Relaxed crystal structures

Ta4FeP (P4/mcc), no spin, relaxed in r2SCAN:
{"group": "P4/mcc", "cell": {"a": 6.072, "c": 5.074}, "sites": [["Ta", "8m", 0.1566, 0.3296, 0], ["Fe", "2a", 0, 0, 0.25], ["P", "2c", 0.5, 0.5, 0.25]]}

TaCoB4 (Cmmm), relaxed in PBE:
{"group": "Cmmm", "cell": {"a": 7.11, "b": 8.982, "c": 3.128}, "sites": [["Ta", "4i", 0, 0.3062, 0], ["Co", "4g", 0.183, 0, 0], ["B", "4h", 0.3805, 0, 0.5], ["B", "8q", 0.2263, 0.1595, 0.5], ["B", "4j", 0, 0.0954, 0.5]]}

TaCoIr4 (Amm2), relaxed in PBE:
{"group": "Amm2", "cell": {"a": 4.354, "b": 8.292, "c": 4.802}, "sites": [["Ta", "2a", 0, 0, 0], ["Ir", "4d", 0, 0.3377, -0.0102], ["Co", "2b", 0.5, 0, 0.3402], ["Ir", "4e", 0.5, 0.3285, 0.3205]]}

ReCoIr4 (Amm2), relaxed in r2SCAN:
{"group": "Amm2", "cell": {"a": 4.299, "b": 8.155, "c": 4.711}, "sites": [["Re", "2a", 0, 0, 0], ["Ir", "4d", 0, 0.3353, -0.0123], ["Co", "2b", 0.5, 0, 0.3209], ["Ir", "4e", 0.5, 0.3342, 0.3231]]}

HfCoB4 (Cmmm), relaxed in r2SCAN:
{"group": "Cmmm", "cell": {"a": 7.094, "b": 9.045, "c": 3.201}, "sites": [["Hf", "4i", 0, 0.3012, 0], ["Co", "4g", 0.18, 0, 0], ["B", "4h", 0.3784, 0, 0.5], ["B", "8q", 0.2252, 0.1581, 0.5], ["B", "4j", 0, 0.0932, 0.5]]}

Re4CoIr (Amm2), relaxed in r2SCAN:
{"group": "Amm2", "cell": {"a": 4.304, "b": 8.192, "c": 4.727}, "sites": [["Ir", "2a", 0, 0, 0], ["Re", "4d", 0, 0.3358, -0.0138], ["Co", "2b", 0.5, 0, 0.3193], ["Re", "4e", 0.5, 0.3336, 0.3185]]}
